Relaxed structures from a DFT study of a free-standing 1.06 nm thick (110) film of IrAl (Pm-3m); 5 atomic layers, with 7.9 N atoms/nm² adsorbed in an ordered layer on the top face

They can include metastable forms, forms that only their symmetry keeps from distorting, and reference structures, such as a clean host or a free molecule. Many lattices were held, and may come from another functional.

A film (5 Al, 5 Ir and 1 N atoms), relaxed in PBEsol:
11
Lattice="2.994 0 0 0 4.2341 0 0 0 23.5" pbc="T T F"
Al 1.506 2.125 7.322
Ir 0.009 0.008 7.569
Al 1.505 0.008 9.548
Ir 0.007 2.124 9.638
Ir 0.005 0.007 11.72
Al 1.502 2.123 11.676
Al 1.5 0.004 13.83
Ir 0.003 2.121 13.819
Al 1.5 2.112 15.894
Ir 0.002 4.229 16.242
N 0.001 4.22 17.978

A film (5 Al, 5 Ir and 1 N atoms), relaxed in PBEsol:
11
Lattice="2.994 0 0 0 4.2341 0 0 0 23.5" pbc="T T F"
Al 1.506 2.101 7.373
Ir 0.008 4.21 7.602
Al 1.504 4.232 9.587
Ir 0.007 2.109 9.674
Ir 0.005 0.013 11.739
Al 1.503 2.138 11.745
Al 1.501 0.06 13.828
Ir 0.004 2.197 13.877
Ir 0.001 0.288 15.983
Al 1.499 2.222 16.097
N 1.498 3.745 17.108

A film (5 Al, 5 Ir and 1 N atoms), relaxed in PBEsol:
11
Lattice="2.994 0 0 0 4.2341 0 0 0 23.5" pbc="T T F"
Al 1.638 2.077 7.443
Ir 0.141 4.188 7.65
Al 1.638 4.214 9.64
Ir 0.141 2.095 9.727
Al 1.638 2.113 11.814
Ir 0.141 4.233 11.775
Ir 0.141 2.158 13.889
Al 1.638 4.228 13.87
Ir 0.141 0.225 15.853
Al 1.638 2.463 16.43
N 0.141 1.671 17.167

A film (5 Al, 5 Ir and 1 N atoms), relaxed in r2SCAN:
11
Lattice="2.994 0 0 0 4.2341 0 0 0 23.5" pbc="T T F"
Al 1.638 2.078 7.451
Ir 0.141 4.189 7.637
Al 1.638 4.214 9.632
Ir 0.141 2.094 9.722
Al 1.638 2.11 11.814
Ir 0.141 4.229 11.774
Ir 0.141 2.153 13.883
Al 1.638 4.222 13.882
Ir 0.141 0.22 15.862
Al 1.638 2.454 16.437
N 0.141 1.702 17.167
